Relaxed structures from a DFT study of CCHCHCHC adsorbed on Al/Ir-terminated IrAl(110)

They can include metastable forms and reference structures, such as a clean host or a free molecule. Learned potentials proposed many of the starting structures, and made any amorphous part.

A slab (Al32C5H3Ir32), relaxed in rev-vdW-DF2 with the first 32 atoms held:
72
Lattice="10.4141 0 0 -3.4714 9.8185 0 0 0 22.5" pbc="T T F"
Ir 0.868 1.227 6
Al 3.471 1.227 6
Ir 6.075 1.227 6
Al 8.678 1.227 6
Al 0 3.682 6
Ir 2.603 3.682 6
Al 5.207 3.682 6
Ir 7.81 3.682 6
Ir -0.868 6.136 6
Al 1.736 6.136 6
Ir 4.339 6.136 6
Al 6.943 6.136 6
Al -1.736 8.591 6
Ir 0.868 8.591 6
Al 3.471 8.591 6
Ir 6.075 8.591 6
Al 0 0 8.126
Ir 2.603 0 8.126
Al 5.207 0 8.126
Ir 7.81 0 8.126
Ir -0.868 2.455 8.126
Al 1.736 2.455 8.126
Ir 4.339 2.455 8.126
Al 6.943 2.455 8.126
Al -1.736 4.909 8.126
Ir 0.868 4.909 8.126
Al 3.471 4.909 8.126
Ir 6.075 4.909 8.126
Ir -2.603 7.364 8.126
Al 0 7.364 8.126
Ir 2.603 7.364 8.126
Al 5.207 7.364 8.126
Ir 0.834 1.231 10.218
Ir 6.094 1.214 10.208
Al 0.003 3.66 10.24
Ir 2.579 3.699 10.231
Ir 7.848 3.66 10.218
Ir -0.822 6.104 10.247
Al 1.757 6.141 10.24
Ir 4.324 6.167 10.218
Ir 0.901 8.563 10.218
Ir 6.068 8.596 10.213
Al 3.479 1.218 10.254
Al 8.674 1.209 10.289
Al 5.219 3.678 10.254
Al 6.941 6.139 10.258
Al -1.739 8.592 10.258
Al 3.487 8.602 10.289
Ir 4.399 2.412 12.266
Ir 6.088 4.887 12.258
Ir 7.796 7.374 12.271
Ir -0.842 9.814 12.258
Ir 4.351 9.81 12.319
Ir -0.73 2.566 12.393
Ir 2.544 7.196 12.393
Al 0.024 0.023 12.527
Al 1.871 2.378 12.508
Al 6.994 2.459 12.513
Ir 0.967 4.839 12.452
Al 3.589 4.808 12.508
Al 8.572 4.979 12.497
Al 5.194 7.333 12.527
Al -0.101 7.441 12.497
Al 1.749 9.768 12.513
C -0.288 3.951 13.791
C 1.384 6.319 13.79
C -0.528 4.356 15.101
C 0.923 6.411 15.1
H -1.228 3.768 15.704
C 0.053 5.485 15.704
H 1.241 7.269 15.703
H -0.234 5.689 16.739

A slab (Al32C5H3Ir32), relaxed in rev-vdW-DF2 with the first 32 atoms held:
72
Lattice="10.4141 0 0 -3.4714 9.8185 0 0 0 22.5" pbc="T T F"
Ir 0.868 1.227 6
Al 3.471 1.227 6
Ir 6.075 1.227 6
Al 8.678 1.227 6
Al 0 3.682 6
Ir 2.603 3.682 6
Al 5.207 3.682 6
Ir 7.81 3.682 6
Ir -0.868 6.136 6
Al 1.736 6.136 6
Ir 4.339 6.136 6
Al 6.943 6.136 6
Al -1.736 8.591 6
Ir 0.868 8.591 6
Al 3.471 8.591 6
Ir 6.075 8.591 6
Al 0 0 8.126
Ir 2.603 0 8.126
Al 5.207 0 8.126
Ir 7.81 0 8.126
Ir -0.868 2.455 8.126
Al 1.736 2.455 8.126
Ir 4.339 2.455 8.126
Al 6.943 2.455 8.126
Al -1.736 4.909 8.126
Ir 0.868 4.909 8.126
Al 3.471 4.909 8.126
Ir 6.075 4.909 8.126
Ir -2.603 7.364 8.126
Al 0 7.364 8.126
Ir 2.603 7.364 8.126
Al 5.207 7.364 8.126
Ir 0.859 1.23 10.2
Ir 6.081 1.222 10.202
Al 3.467 1.259 10.235
Ir 7.805 3.666 10.197
Ir -0.872 6.127 10.182
Ir 4.319 6.14 10.238
Ir 0.886 8.617 10.197
Ir 6.11 8.562 10.235
Al 8.673 1.204 10.259
Al -0.024 3.671 10.26
Ir 2.55 3.741 10.278
Al 5.189 3.67 10.264
Al 6.944 6.118 10.263
Al 1.724 6.16 10.275
Al -1.731 8.594 10.291
Al 3.488 8.589 10.264
Ir 2.596 0.115 12.266
Ir 4.305 2.429 12.27
Ir 9.525 2.418 12.266
Ir 6.059 4.891 12.26
Ir -2.55 7.271 12.309
Ir 2.521 7.401 12.336
Ir 4.345 9.788 12.28
Ir 0.699 5.072 12.362
Al 0.006 7.636 12.408
Al 6.895 2.409 12.518
Al 1.695 2.527 12.483
Al 5.228 7.356 12.489
Al -3.455 9.77 12.507
Al 5.227 0.042 12.581
Al 8.522 4.714 12.583
Al 3.576 4.82 12.617
C -0.829 6.116 13.549
C 2.155 5.701 13.681
C -0.58 6.542 14.865
C 1.901 6.232 14.958
H -1.424 6.975 15.415
C 0.66 6.55 15.526
H 2.779 6.425 15.587
H 0.667 6.931 16.55
